Relaxed point defects in Zn2InCuSe4 (I-4)

Each is one defect in a periodic cell, named by the atoms that it adds and removes. Nearby atoms may have rearranged, and its site needn't be the most stable one. Unless it was free, the lattice is the bulk crystal's, which may come from another functional.

Se in place of one In atom (Cu6In5Se25Zn12, charge +1), relaxed in r2SCAN+rVV10:
48
Lattice="2.857 -8.5709 -5.7066 2.857 8.5709 -5.7066 8.5709 -2.857 5.7066" pbc="T T T"
Zn 5.766 -2.855 -8.591
Zn 5.67 2.861 -8.584
Se 7.231 1.472 -7.256
Se 7.223 -4.245 -7.207
Se 4.221 -1.464 -7.235
Se 9.932 -1.468 -7.225
Se 4.197 4.241 -7.22
In 5.704 -5.735 -5.71
Zn 2.853 -2.856 -5.686
Zn 8.601 -2.857 -5.731
Se 5.715 0.021 -5.683
Zn 8.569 2.853 -5.69
Se 7.193 -7.229 -4.194
Se 4.24 -4.217 -4.196
Se 9.954 -4.201 -4.189
Se 7.198 -1.573 -4.163
Se 12.899 -1.522 -4.212
Se 9.948 1.503 -4.199
Se 4.217 1.56 -4.177
Se 7.188 4.196 -4.195
Se 4.258 7.236 -4.219
Cu 5.715 -8.554 -2.853
Cu 5.724 -2.87 -2.859
Cu 5.698 2.849 -2.851
Zn 8.578 -5.727 -2.848
Cu 11.444 -2.887 -2.85
Zn 2.853 -0.022 -2.84
Zn 8.58 0 -2.84
Zn 8.579 5.7 -2.848
Se 10.109 -7.088 -1.517
Se 7.052 -4.352 -1.516
Se 4.375 -1.388 -1.513
Se 10.081 -1.403 -1.513
Se 1.345 1.38 -1.529
Se 7.06 1.377 -1.505
Se 10.092 4.323 -1.515
In 8.582 -8.558 -0.008
In 2.862 -2.865 -0.01
In 8.55 -2.861 0.001
Zn 5.714 -0.007 0.003
Zn 11.394 0.026 -0.024
In 8.577 2.862 -0.005
Se 10.045 -4.363 1.502
Se 7.087 -1.349 1.511
Se 10.047 1.356 1.529
Cu 8.573 -5.715 2.837
Cu 8.565 -0.003 2.836
Zn 8.571 -2.859 5.695

Cu in place of one Se atom (Cu7In6Se23Zn12, charge +1), relaxed in r2SCAN+rVV10:
48
Lattice="2.857 -8.5709 -5.7066 2.857 8.5709 -5.7066 8.5709 -2.857 5.7066" pbc="T T T"
Zn 5.64 -2.883 -8.647
Zn 5.706 2.844 -8.564
Se 7.177 -4.227 -7.195
Se 4.192 -1.491 -7.231
Se 9.907 -1.484 -7.221
Se 7.237 1.457 -7.245
Se 4.221 4.236 -7.214
In 5.749 -0.042 -5.754
In 5.661 -5.752 -5.709
Zn 8.606 -2.875 -5.684
In 11.42 -0.013 -5.706
Zn 2.869 2.867 -5.698
Se 9.988 -4.291 -4.283
Se 7.199 -7.204 -4.191
Se 4.236 -4.209 -4.192
Se 7.204 -1.505 -4.156
Se 12.884 -1.526 -4.19
Se 4.272 1.45 -4.177
Se 9.954 1.524 -4.177
Se 7.244 4.201 -4.213
Se 4.228 7.211 -4.207
Cu 5.524 3.091 -3.067
Cu 5.72 -8.589 -2.888
Zn 8.614 -5.69 -2.851
Cu 5.727 -2.885 -2.862
Cu 11.394 -2.904 -2.895
Zn 8.632 -0.016 -2.861
Zn 2.838 -0.025 -2.817
Cu 11.429 2.868 -2.827
Zn 8.603 5.698 -2.805
Cu 6.692 1.306 -1.834
Se 10.083 -7.11 -1.502
Se 7.075 -4.349 -1.509
Se 4.437 -1.364 -1.517
Se 10.083 -1.406 -1.501
Se 1.311 1.327 -1.495
Se 9.998 4.233 -1.47
In 8.307 2.564 -0.259
Zn 5.731 -5.756 -0.029
Zn 11.424 -5.723 0.003
In 2.866 -2.851 -0.006
In 8.569 -2.885 0.02
Zn 11.35 5.649 0.004
Zn 5.689 -0.036 0.1
Se 9.972 1.32 1.426
Se 10.057 -4.385 1.527
Se 7.118 -1.346 1.532
Cu 8.606 -0.001 2.873

Cu in place of one Se atom (Cu7In6Se23Zn12, charge -1), relaxed in r2SCAN+rVV10:
48
Lattice="2.857 -8.5709 -5.7066 2.857 8.5709 -5.7066 8.5709 -2.857 5.7066" pbc="T T T"
Zn 5.672 -2.82 -8.601
Zn 5.739 2.845 -8.515
Se 7.224 -4.157 -7.176
Se 4.205 -1.449 -7.181
Se 9.971 -1.436 -7.193
Se 7.288 1.446 -7.22
Se 4.181 4.181 -7.177
Zn 2.927 -8.49 -5.685
In 5.815 -5.78 -5.691
Zn 2.888 -2.918 -5.724
Zn 8.694 -2.854 -5.651
In 5.78 -0.027 -5.686
In 5.671 5.677 -5.678
In 11.365 0.065 -5.575
Zn 8.613 2.777 -5.625
Se 7.414 -7.315 -4.378
Se 4.275 -4.286 -4.22
Se 7.186 -1.597 -4.201
Se 12.92 -1.489 -4.163
Se 4.224 1.464 -4.19
Se 7.26 4.237 -4.159
Se 4.285 7.269 -4.165
Se 10.02 -4.139 -4.108
Se 9.782 1.397 -3.995
Cu 5.423 3.184 -3.144
Cu 5.87 -8.512 -2.94
Zn 8.621 -5.732 -2.921
Cu 5.736 -2.957 -2.854
Cu 11.381 2.791 -2.857
Cu 11.446 -2.772 -2.767
Zn 2.847 -0.071 -2.81
Zn 8.055 -0.139 -2.405
Cu 6.793 1.729 -1.723
Se 10.06 -7.145 -1.481
Se 7.081 -4.43 -1.48
Se 4.313 -1.525 -1.536
Se 1.403 1.432 -1.54
Se 10.251 4.454 -1.518
Se 9.998 -1.367 -1.448
Zn 6.053 -0.138 -0.476
In 8.409 2.95 -0.295
In 8.596 -2.956 0.044
Zn 11.328 0.024 0.069
Se 7.124 -1.327 1.429
Se 10.08 -4.467 1.529
Se 9.978 1.475 1.451
Cu 8.604 0.029 2.792
Zn 5.826 -2.787 2.915

Cu in place of one Se atom (Cu7In6Se23Zn12, charge -3), relaxed in r2SCAN+rVV10:
48
Lattice="2.857 -8.5709 -5.7066 2.857 8.5709 -5.7066 8.5709 -2.857 5.7066" pbc="T T T"
Zn 5.778 -2.973 -8.62
Cu 8.463 -0.119 -8.516
Zn 5.642 2.877 -8.545
Se 4.206 -1.532 -7.26
Se 9.944 -1.54 -7.233
Se 7.173 1.47 -7.218
Se 4.056 4.11 -7.246
Zn 8.619 -2.975 -5.747
In 5.692 -0.053 -5.728
Zn 8.537 2.877 -5.714
In 5.748 -5.707 -5.582
Zn 2.879 -2.817 -5.627
Se 4.14 1.499 -4.357
Se 7.165 4.319 -4.352
Se 7.261 -1.551 -4.341
Se 10.045 1.563 -4.33
Se 10.013 -4.246 -4.223
Se 12.917 -1.55 -4.217
Se 4.297 7.069 -4.237
Se 4.277 -4.112 -4.073
Se 7.12 -7.162 -3.908
Cu 5.729 2.862 -3.217
Zn 8.337 0.392 -3.024
Zn 8.607 -5.573 -2.769
Cu 11.388 -2.823 -2.839
Cu 5.74 -2.642 -2.77
Zn 8.594 5.517 -2.788
Zn 3.013 0.041 -2.71
Se 9.861 -1.337 -1.658
Cu 6.595 1.131 -1.708
Se 4.464 4.128 -1.562
Se 10.141 -7.068 -1.468
Se 7.043 -4.236 -1.452
Se 5.029 -0.66 -1.511
Se 9.956 4.12 -1.364
Se 1.395 1.304 -1.336
In 3.049 -2.626 -0.596
Zn 11.239 -0.064 -0.111
In 8.149 2.318 -0.149
In 8.6 -8.614 -0.048
In 8.588 -2.787 0.06
Zn 11.385 5.5 0.06
Zn 6.105 0.451 0.521
Se 10.028 1.283 1.514
Se 10.103 -4.29 1.602
Se 7.149 -1.415 1.733
Cu 8.574 -5.675 2.879
Cu 8.701 -0.056 2.982

Cu in place of one In atom (Cu7In5Se24Zn12, charge -2), relaxed in r2SCAN+rVV10:
48
Lattice="2.857 -8.5709 -5.7066 2.857 8.5709 -5.7066 8.5709 -2.857 5.7066" pbc="T T T"
Zn 5.714 -0.001 -11.401
Zn 5.644 -2.797 -8.467
Cu 8.537 0.049 -8.525
Zn 5.793 2.799 -8.499
Se 7.231 -4.245 -7.233
Se 9.917 -1.478 -7.214
Se 4.213 4.224 -7.219
Se 4.302 -1.367 -7.11
Se 7.128 1.37 -7.121
Zn 2.932 -2.776 -5.752
Zn 8.508 2.78 -5.766
In 5.712 -5.69 -5.714
Zn 8.483 -2.803 -5.658
Cu 5.718 0.003 -5.715
Zn 2.927 2.797 -5.65
In 5.7 5.713 -5.708
Se 7.088 -1.417 -4.3
Se 4.339 1.413 -4.307
Se 7.184 -7.227 -4.202
Se 4.229 -4.204 -4.197
Se 9.952 -4.185 -4.207
Se 12.901 -1.511 -4.189
Se 9.942 1.506 -4.202
Se 7.189 4.188 -4.205
Se 4.238 7.22 -4.185
Zn 8.579 -5.706 -2.862
Cu 5.762 -2.831 -2.91
Zn 8.526 -0.085 -2.921
Zn 2.924 0.067 -2.931
Cu 5.672 2.804 -2.901
Zn 8.558 5.703 -2.853
Cu 11.462 -2.905 -2.81
Se 10.096 -7.078 -1.502
Se 7.05 -4.345 -1.511
Se 4.361 -1.395 -1.521
Se 10.085 -1.377 -1.511
Se 1.359 1.372 -1.51
Se 7.066 1.373 -1.523
Se 10.078 4.317 -1.503
In 8.573 -8.567 -0.002
In 8.588 -2.872 -0.026
Zn 5.707 -0.001 -0.014
In 8.558 2.832 0.013
Se 10.053 -4.364 1.512
Se 7.102 -1.357 1.5
Se 10.075 1.351 1.516
Cu 8.579 -5.728 2.842
Cu 8.581 0.007 2.846

Cu in place of one In atom (Cu7In5Se24Zn12, charge -1, atomic moments summing to 0.9 μB), relaxed in r2SCAN+rVV10:
48
Lattice="2.857 -8.5709 -5.7066 2.857 8.5709 -5.7066 8.5709 -2.857 5.7066" pbc="T T T"
Zn 5.713 0 -11.409
Zn 5.656 -2.805 -8.518
Cu 8.537 0.047 -8.52
Zn 5.784 2.802 -8.519
Se 7.22 -4.24 -7.234
Se 9.917 -1.469 -7.214
Se 4.217 4.218 -7.22
Se 4.311 -1.379 -7.119
Se 7.126 1.371 -7.118
Zn 2.923 -2.781 -5.75
Zn 8.512 2.789 -5.762
In 5.704 -5.7 -5.713
Zn 8.493 -2.795 -5.681
Cu 5.718 0.004 -5.714
Zn 2.931 2.787 -5.677
In 5.701 5.705 -5.703
Se 7.074 -1.415 -4.286
Se 4.353 1.407 -4.29
Se 7.18 -7.224 -4.196
Se 4.232 -4.202 -4.197
Se 9.949 -4.172 -4.205
Se 12.903 -1.512 -4.193
Se 9.947 1.513 -4.202
Se 7.184 4.183 -4.198
Se 4.242 7.229 -4.193
Zn 8.578 -5.702 -2.866
Cu 5.767 -2.829 -2.897
Zn 8.525 -0.056 -2.921
Zn 2.923 0.045 -2.921
Cu 5.664 2.812 -2.885
Zn 8.558 5.701 -2.858
Cu 11.468 -2.901 -2.804
Se 10.095 -7.075 -1.505
Se 7.047 -4.342 -1.512
Se 4.361 -1.401 -1.508
Se 10.075 -1.385 -1.518
Se 1.364 1.367 -1.521
Se 7.061 1.375 -1.507
Se 10.079 4.319 -1.506
In 8.578 -8.56 -0.001
In 8.576 -2.873 -0.011
Zn 5.704 -0.007 -0.001
In 8.567 2.839 0.014
Se 10.053 -4.37 1.511
Se 7.1 -1.354 1.51
Se 10.079 1.328 1.505
Cu 8.583 -5.728 2.85
Cu 8.581 0.01 2.855

Zn in place of one Se atom (Cu6In6Se23Zn13, charge +2), relaxed in r2SCAN+rVV10:
48
Lattice="2.857 -8.5709 -5.7066 2.857 8.5709 -5.7066 8.5709 -2.857 5.7066" pbc="T T T"
Zn 5.699 -0.018 -11.377
Zn 5.69 -2.843 -8.601
Se 7.214 -4.227 -7.198
Se 4.202 -1.478 -7.222
Se 9.927 -1.444 -7.211
Se 7.255 1.472 -7.248
Se 4.236 4.236 -7.22
In 5.751 -0.004 -5.77
In 5.667 -5.715 -5.706
Zn 2.867 -2.849 -5.691
Zn 8.606 -2.835 -5.718
Zn 8.586 2.817 -5.728
Zn 2.888 2.897 -5.713
In 5.714 5.712 -5.705
Se 7.209 -7.153 -4.176
Se 4.245 -4.19 -4.186
Se 9.954 -4.193 -4.208
Se 7.165 -1.527 -4.184
Se 12.902 -1.513 -4.182
Se 4.25 1.458 -4.197
Se 9.982 1.54 -4.178
Se 7.268 4.219 -4.199
Se 4.261 7.225 -4.192
Zn 8.784 -0.188 -3.059
Cu 5.505 3.112 -3.13
Cu 5.746 -8.561 -2.888
Zn 2.872 -5.72 -2.862
Zn 8.63 -5.688 -2.802
Cu 5.733 -2.9 -2.836
Cu 11.419 -2.849 -2.846
Zn 2.838 -0.007 -2.805
Zn 8.601 5.735 -2.778
Zn 6.794 1.543 -1.758
Se 10.114 -7.092 -1.496
Se 7.074 -4.347 -1.493
Se 4.419 -1.381 -1.521
Se 10.08 -1.393 -1.458
Se 1.334 1.357 -1.487
Se 10.084 4.302 -1.492
In 8.609 -8.563 -0.006
In 8.554 -2.896 0.037
In 8.538 2.833 -0.021
Zn 5.516 -0.186 0.233
Se 10.07 -4.369 1.533
Se 10.029 1.322 1.487
Se 7.134 -1.331 1.556
Cu 8.608 -5.705 2.885
Cu 8.621 0.013 2.892

Zn in place of one Se atom (Cu6In6Se23Zn13, charge -2), loosely relaxed in r2SCAN+rVV10:
48
Lattice="2.857 -8.5709 -5.7066 2.857 8.5709 -5.7066 8.5709 -2.857 5.7066" pbc="T T T"
Zn 5.721 -2.932 -8.573
Zn 5.691 2.85 -8.568
Cu 8.51 -0.105 -8.477
Se 7.25 -4.31 -7.179
Se 4.209 -1.498 -7.24
Se 9.942 -1.54 -7.205
Se 7.18 1.458 -7.191
Se 4.154 4.201 -7.25
In 5.749 -0.103 -5.687
In 5.711 -5.749 -5.64
Zn 8.677 -2.981 -5.647
Se 10.074 -4.341 -4.258
Se 4.148 1.434 -4.316
Se 10.091 1.543 -4.313
Se 4.241 -4.164 -4.159
Se 7.288 -1.573 -4.242
Se 12.916 -1.547 -4.201
Se 7.218 4.184 -4.219
Se 4.25 7.149 -4.198
Se 7.076 -7.169 -3.966
Cu 5.455 3.031 -3.184
Cu 11.377 -2.879 -2.883
Zn 8.509 0.326 -2.912
Zn 8.614 -5.609 -2.832
Cu 5.715 -2.751 -2.834
Zn 2.901 -0.027 -2.765
Zn 8.658 5.648 -2.803
Zn 6.444 1.086 -2.043
Se 9.975 -1.351 -1.63
Se 10.137 -7.096 -1.538
Se 7.063 -4.272 -1.48
Se 4.453 -1.283 -1.38
Se 1.354 1.326 -1.429
Se 10.001 4.209 -1.424
In 8.246 2.175 -0.297
In 8.636 -8.61 -0.068
In 2.876 -2.882 -0.097
Zn 11.314 -0.03 -0.074
Zn 5.743 -5.739 -0.03
Zn 11.422 -5.706 0.008
In 8.557 -2.763 0.019
Zn 11.374 5.584 -0.007
Zn 5.81 0.447 0.157
Se 10.065 -4.313 1.507
Se 7.05 -1.307 1.542
Se 10.092 1.281 1.535
Cu 8.576 -5.633 2.86
Cu 8.641 -0.073 2.862

Zn in place of one Se atom (Cu6In6Se23Zn13, charge -4), relaxed in r2SCAN+rVV10:
48
Lattice="2.857 -8.5709 -5.7066 2.857 8.5709 -5.7066 8.5709 -2.857 5.7066" pbc="T T T"
Zn 5.647 -2.892 -8.689
Cu 8.49 -0.139 -8.584
Zn 5.598 2.855 -8.524
Se 7.08 -4.274 -7.23
Se 9.936 -1.585 -7.247
Se 4.181 -1.511 -7.225
Se 7.176 1.42 -7.244
Se 4.104 4.166 -7.2
Zn 8.588 -3.013 -5.776
In 5.693 -0.048 -5.681
Zn 8.526 2.781 -5.676
Zn 2.847 -2.834 -5.635
In 5.615 -5.71 -5.518
Se 4.094 1.553 -4.388
Se 7.252 -1.624 -4.346
Se 12.95 -1.6 -4.25
Se 10.076 1.45 -4.337
Se 4.318 7.015 -4.282
Se 9.947 -4.241 -4.18
Se 7.141 4.118 -4.2
Se 7.173 -7.224 -4.001
Se 4.171 -4.051 -3.991
Cu 5.422 3.039 -3.083
Cu 11.431 -2.861 -2.868
Zn 8.555 0.074 -2.944
Zn 8.546 -5.629 -2.77
Zn 2.949 0.081 -2.767
Cu 11.409 2.851 -2.838
Zn 8.6 5.468 -2.779
Cu 5.717 -2.639 -2.722
Zn 6.736 1.252 -2.132
Se 9.966 -1.473 -1.589
Se 5.021 -0.539 -1.639
Se 10.153 -7.086 -1.502
Se 6.977 -4.294 -1.442
Se 1.321 1.279 -1.391
Se 9.932 4.055 -1.357
In 3.304 -2.733 -0.513
In 7.99 2.386 -0.164
In 8.64 -8.668 -0.095
Zn 11.216 0.021 -0.131
Zn 11.426 5.436 -0.004
In 8.557 -2.867 0.099
Zn 6.126 0.46 0.339
Se 9.927 1.308 1.472
Se 10.109 -4.345 1.625
Se 7.042 -1.461 1.649
Cu 8.624 -0.129 2.884

Zn in place of one Se atom (Cu6In6Se23Zn13, charge -1, atomic moments summing to 0.6 μB), loosely relaxed in r2SCAN+rVV10:
48
Lattice="2.857 -8.5709 -5.7066 2.857 8.5709 -5.7066 8.5709 -2.857 5.7066" pbc="T T T"
Zn 5.736 -2.93 -8.58
Zn 5.698 2.853 -8.572
Cu 8.54 -0.06 -8.535
Se 4.204 -1.508 -7.254
Se 7.253 -4.366 -7.217
Se 9.934 -1.52 -7.225
Se 7.205 1.46 -7.218
Se 4.201 4.241 -7.243
In 5.688 -5.759 -5.652
Zn 8.663 -2.991 -5.736
Zn 2.853 -2.85 -5.695
In 5.729 -0.069 -5.738
Zn 8.587 2.819 -5.718
Se 7.203 -1.656 -4.332
Se 4.135 1.44 -4.339
Se 10.042 1.503 -4.277
Se 4.244 -4.172 -4.164
Se 10.009 -4.217 -4.167
Se 12.917 -1.538 -4.205
Se 7.213 4.199 -4.235
Se 4.259 7.16 -4.198
Se 7.145 -7.171 -4.04
Cu 5.486 2.989 -3.212
Zn 8.493 0.047 -3.098
Zn 8.581 -5.603 -2.804
Cu 5.695 -2.78 -2.807
Cu 11.42 -2.816 -2.827
Zn 2.881 -0.006 -2.789
Cu 11.395 2.911 -2.826
Zn 8.629 5.62 -2.775
Zn 6.664 1.167 -2.044
Se 9.97 -1.321 -1.599
Se 10.117 -7.084 -1.533
Se 7.044 -4.278 -1.455
Se 4.514 -1.206 -1.412
Se 1.328 1.309 -1.428
Se 9.94 4.149 -1.387
In 8.625 -8.603 -0.06
In 2.921 -2.818 -0.097
Zn 11.328 0.043 -0.078
In 8.576 -2.795 0.03
In 8.134 2.361 -0.041
Zn 11.349 5.557 0.001
Zn 5.903 0.328 0.181
Se 10.053 -4.347 1.531
Se 10.068 1.304 1.534
Se 7.087 -1.352 1.583
Cu 8.639 -0.049 2.884

Zn in place of one Se atom (Cu6In6Se23Zn13, charge -3, atomic moments summing to 0.5 μB), loosely relaxed in r2SCAN+rVV10:
48
Lattice="2.857 -8.5709 -5.7066 2.857 8.5709 -5.7066 8.5709 -2.857 5.7066" pbc="T T T"
Zn 5.69 -2.893 -8.661
Cu 8.479 -0.138 -8.583
Zn 5.608 2.833 -8.532
Se 9.929 -1.567 -7.253
Se 7.128 -4.317 -7.227
Se 4.18 -1.522 -7.229
Se 7.185 1.426 -7.236
Se 4.093 4.146 -7.231
Zn 8.602 -2.994 -5.77
In 5.696 -0.058 -5.714
Zn 8.527 2.789 -5.671
In 5.653 -5.72 -5.576
Zn 2.845 -2.838 -5.625
Se 4.108 1.525 -4.389
Se 7.225 -1.627 -4.339
Se 10.057 1.461 -4.317
Se 7.14 4.185 -4.264
Se 4.327 7.018 -4.291
Se 9.956 -4.25 -4.199
Se 12.932 -1.597 -4.245
Se 7.132 -7.185 -3.993
Se 4.219 -4.123 -4.044
Cu 5.452 3.036 -3.15
Zn 8.537 0.069 -2.973
Cu 11.421 -2.873 -2.873
Zn 8.548 -5.609 -2.765
Zn 2.954 0.088 -2.752
Cu 11.407 2.862 -2.838
Zn 8.586 5.487 -2.788
Cu 5.697 -2.677 -2.716
Zn 6.708 1.24 -2.102
Se 9.958 -1.458 -1.597
Se 5.003 -0.594 -1.587
Se 10.13 -7.078 -1.494
Se 6.993 -4.285 -1.422
Se 1.328 1.292 -1.365
Se 9.917 4.063 -1.365
In 3.224 -2.73 -0.552
In 8.622 -8.661 -0.082
Zn 11.231 0.008 -0.126
In 8.045 2.343 -0.127
Zn 11.396 5.435 0.027
In 8.554 -2.834 0.084
Zn 6.097 0.459 0.366
Se 9.975 1.298 1.499
Se 10.087 -4.317 1.618
Se 7.077 -1.433 1.674
Cu 8.639 -0.093 2.922

Zn in place of one In atom (Cu6In5Se24Zn13, charge -1), relaxed in r2SCAN+rVV10:
48
Lattice="2.857 -8.5709 -5.7066 2.857 8.5709 -5.7066 8.5709 -2.857 5.7066" pbc="T T T"
Zn 5.697 -2.818 -8.512
Cu 8.546 0.028 -8.531
Zn 5.757 2.815 -8.516
Se 7.239 -4.249 -7.227
Se 9.924 -1.473 -7.216
Se 4.207 4.229 -7.222
Se 4.276 -1.414 -7.142
Se 7.144 1.392 -7.137
Zn 8.531 2.812 -5.753
In 5.715 -5.703 -5.712
Zn 14.281 -2.857 -5.704
Zn 2.9 -2.809 -5.719
Zn 8.527 -2.817 -5.681
Zn 5.703 -0.01 -5.711
Zn 2.898 2.821 -5.677
In 5.704 5.711 -5.711
Se 7.115 -1.441 -4.281
Se 4.308 1.434 -4.28
Se 7.182 -7.23 -4.192
Se 4.232 -4.215 -4.192
Se 9.953 -4.187 -4.195
Se 12.905 -1.508 -4.194
Se 9.943 1.512 -4.207
Se 7.192 4.192 -4.207
Se 4.244 7.23 -4.198
Zn 8.578 -5.714 -2.856
Cu 5.738 -2.834 -2.901
Zn 2.901 0.03 -2.896
Zn 8.538 -0.048 -2.905
Cu 5.699 2.816 -2.891
Zn 8.564 5.703 -2.852
Cu 11.458 -2.881 -2.824
Se 10.101 -7.081 -1.505
Se 7.048 -4.337 -1.523
Se 4.367 -1.392 -1.513
Se 10.075 -1.379 -1.516
Se 1.36 1.372 -1.515
Se 7.065 1.373 -1.515
Se 10.079 4.318 -1.507
In 8.579 -8.563 -0.002
In 8.57 -2.866 -0.018
Zn 5.707 -0.003 -0.001
In 8.561 2.844 0.011
Se 10.046 -4.362 1.511
Se 7.098 -1.352 1.508
Se 10.072 1.352 1.518
Cu 8.575 -5.724 2.841
Cu 8.582 0.004 2.846

In in place of one Se atom (Cu6In7Se23Zn12, charge +1), loosely relaxed in r2SCAN+rVV10:
48
Lattice="2.857 -8.5709 -5.7066 2.857 8.5709 -5.7066 8.5709 -2.857 5.7066" pbc="T T T"
Zn 5.731 -2.823 -8.562
Se 7.269 -4.21 -7.171
Se 4.223 -1.466 -7.196
Se 9.959 -1.435 -7.192
Se 7.254 1.48 -7.221
Se 4.163 4.176 -7.202
Zn 2.916 -8.494 -5.66
In 5.708 -5.7 -5.708
Zn 2.866 -2.851 -5.705
Zn 8.698 -2.874 -5.672
In 5.746 0.002 -5.732
Zn 8.574 2.84 -5.702
In 5.607 5.615 -5.642
Se 7.234 -7.181 -4.207
Se 4.244 -4.199 -4.2
Se 10.052 -4.165 -4.17
Se 7.165 -1.582 -4.221
Se 12.917 -1.485 -4.16
Se 4.184 1.439 -4.222
Se 9.965 1.535 -4.152
Se 4.281 7.263 -4.161
Se 7.259 4.204 -4.136
Cu 5.432 3.101 -3.156
Zn 8.784 -0.259 -3.098
Cu 5.783 -8.539 -2.85
Zn 8.667 -5.66 -2.869
Zn 2.874 -5.699 -2.839
Cu 5.727 -2.901 -2.827
Cu 11.464 -2.819 -2.799
Zn 2.804 -0.051 -2.813
In 6.756 1.353 -1.652
Se 10.112 -7.089 -1.513
Se 7.071 -4.375 -1.508
Se 4.232 -1.559 -1.519
Se 1.372 1.423 -1.524
Se 10.226 4.455 -1.502
Se 10.058 -1.4 -1.446
In 8.593 2.884 -0.19
In 8.626 -8.54 0.013
In 8.516 -2.898 0.027
Zn 5.422 -0.245 0.064
Zn 11.356 0.04 0.053
Se 10.039 -4.387 1.498
Se 7.096 -1.272 1.476
Se 10.059 1.43 1.519
Cu 8.618 0.043 2.823
Cu 8.599 -5.697 2.895
Zn 5.804 -2.797 2.926

In in place of one Se atom (Cu6In7Se23Zn12, charge +3), relaxed in r2SCAN+rVV10:
48
Lattice="2.857 -8.5709 -5.7066 2.857 8.5709 -5.7066 8.5709 -2.857 5.7066" pbc="T T T"
Zn 5.736 -2.876 -8.552
Se 4.186 -1.513 -7.25
Se 7.255 1.443 -7.284
Se 4.218 4.182 -7.263
Se 7.225 -4.264 -7.184
Se 9.914 -1.456 -7.23
Zn 8.577 -2.82 -5.755
In 5.72 -0.008 -5.837
Zn 8.56 2.79 -5.751
In 5.625 -5.7 -5.707
Zn 2.854 -2.856 -5.695
In 5.657 5.648 -5.716
Se 7.17 -7.145 -4.194
Se 4.222 -4.186 -4.188
Se 9.833 -4.169 -4.154
Se 12.895 -1.551 -4.215
Se 7.121 -1.525 -4.212
Se 4.204 1.427 -4.243
Se 9.972 1.506 -4.215
Se 7.247 4.189 -4.219
Se 4.236 7.203 -4.217
Zn 8.901 -0.326 -3.168
Cu 5.419 3.15 -3.213
Cu 5.745 -8.595 -2.933
Zn 2.874 -5.762 -2.903
Cu 11.416 -2.881 -2.873
Zn 8.566 -5.746 -2.758
Cu 5.711 -2.906 -2.833
Zn 2.787 -0.038 -2.833
Zn 8.562 5.708 -2.791
In 6.547 1.15 -1.971
Se 10.13 4.305 -1.555
Se 10.107 -7.093 -1.505
Se 7.033 -4.356 -1.5
Se 4.358 -1.41 -1.525
Se 1.34 1.386 -1.531
Se 10.084 -1.437 -1.45
In 8.618 -8.583 -0.032
In 8.517 -2.92 0.023
Zn 0.031 0.019 -0.017
Zn 11.413 0.058 -0.047
Zn 5.345 -0.339 0.366
In 8.868 3.238 0.36
Se 10.034 -4.392 1.51
Se 10.038 1.303 1.529
Se 7.111 -1.358 1.556
Cu 8.608 -5.765 2.838
Cu 8.566 0.01 2.879

In in place of one Se atom (Cu6In7Se23Zn12, charge -1), loosely relaxed in r2SCAN+rVV10:
48
Lattice="2.857 -8.5709 -5.7066 2.857 8.5709 -5.7066 8.5709 -2.857 5.7066" pbc="T T T"
Zn 5.711 -2.894 -8.551
Zn 5.708 2.839 -8.556
Cu 8.51 -0.098 -8.431
Se 7.245 -4.298 -7.189
Se 4.198 -1.492 -7.225
Se 9.961 -1.538 -7.199
Se 7.175 1.451 -7.165
Se 4.156 4.179 -7.236
In 5.71 -5.745 -5.657
Zn 8.692 -2.98 -5.684
In 5.726 -0.092 -5.685
Zn 8.605 2.802 -5.715
In 5.67 5.61 -5.711
Zn 2.9 8.525 -5.69
Se 7.207 -1.673 -4.296
Se 4.127 1.413 -4.286
Se 10.113 1.496 -4.323
Se 4.215 -4.195 -4.187
Se 12.94 -1.548 -4.192
Se 7.239 4.153 -4.174
Se 4.264 7.167 -4.169
Se 10.04 -4.215 -4.137
Se 7.048 -7.188 -3.983
Zn 8.546 0.077 -3.156
Cu 5.384 3.066 -3.226
Zn 8.598 -5.655 -2.84
Cu 5.688 -2.851 -2.837
Cu 11.426 -2.803 -2.798
Zn 2.845 -0.076 -2.789
In 6.773 1.247 -1.812
Se 10.149 -7.099 -1.572
Se 9.97 -1.324 -1.593
Se 7.046 -4.32 -1.487
Se 1.369 1.367 -1.487
Se 10.156 4.335 -1.481
Se 4.305 -1.462 -1.431
In 8.688 -8.617 -0.082
In 8.458 2.692 -0.145
Zn 11.409 -5.711 -0.003
In 8.524 -2.783 -0.01
Zn 11.305 -0.007 -0.045
Zn 5.5 0.184 0.078
Se 10.027 -4.333 1.468
Se 7.019 -1.286 1.48
Se 10.075 1.343 1.524
Cu 8.597 -5.69 2.839
Cu 8.614 -0.064 2.799
Zn 5.81 -2.882 2.888

In in place of one Se atom (Cu6In7Se23Zn12, charge -3), loosely relaxed in r2SCAN+rVV10:
48
Lattice="2.857 -8.5709 -5.7066 2.857 8.5709 -5.7066 8.5709 -2.857 5.7066" pbc="T T T"
Zn 5.634 -2.822 -8.634
Cu 8.548 -0.09 -8.548
Zn 5.657 2.806 -8.544
Se 4.128 4.169 -7.261
Se 7.09 -4.176 -7.235
Se 9.95 -1.554 -7.238
Se 4.179 -1.481 -7.191
Se 7.191 1.419 -7.206
Zn 8.623 -2.989 -5.757
Zn 2.858 -2.875 -5.668
In 5.704 -0.044 -5.653
Zn 8.522 2.798 -5.65
In 5.746 -5.716 -5.643
Se 4.09 1.547 -4.376
Se 7.223 -1.66 -4.32
Se 12.943 -1.562 -4.268
Se 9.979 1.419 -4.252
Se 7.094 4.241 -4.291
Se 9.959 -4.233 -4.166
Se 4.272 7.145 -4.239
Se 4.226 -4.198 -4.115
Se 7.167 -7.202 -4.048
Cu 5.4 3.109 -3.091
Cu 11.485 -2.889 -2.924
Cu 11.383 2.843 -2.886
Zn 8.548 -5.628 -2.779
Cu 5.687 -2.761 -2.798
Zn 8.559 -0.112 -2.822
Zn 2.942 0.026 -2.837
Zn 8.59 5.516 -2.795
In 6.71 1.326 -2.052
Se 10.076 -1.532 -1.559
Se 10.129 -7.092 -1.53
Se 4.635 -1.042 -1.457
Se 6.996 -4.313 -1.425
Se 1.402 1.352 -1.449
Se 10.039 4.178 -1.411
In 2.97 -2.754 -0.309
In 8.6 -8.594 -0.06
Zn 11.239 0.037 -0.106
In 8.192 2.491 -0.121
Zn 11.453 5.584 -0.054
In 8.566 -2.86 0.054
Zn 6.096 0.34 0.241
Se 10.01 1.333 1.522
Se 10.074 -4.376 1.559
Se 7.1 -1.457 1.648
Cu 8.63 -0.07 2.875
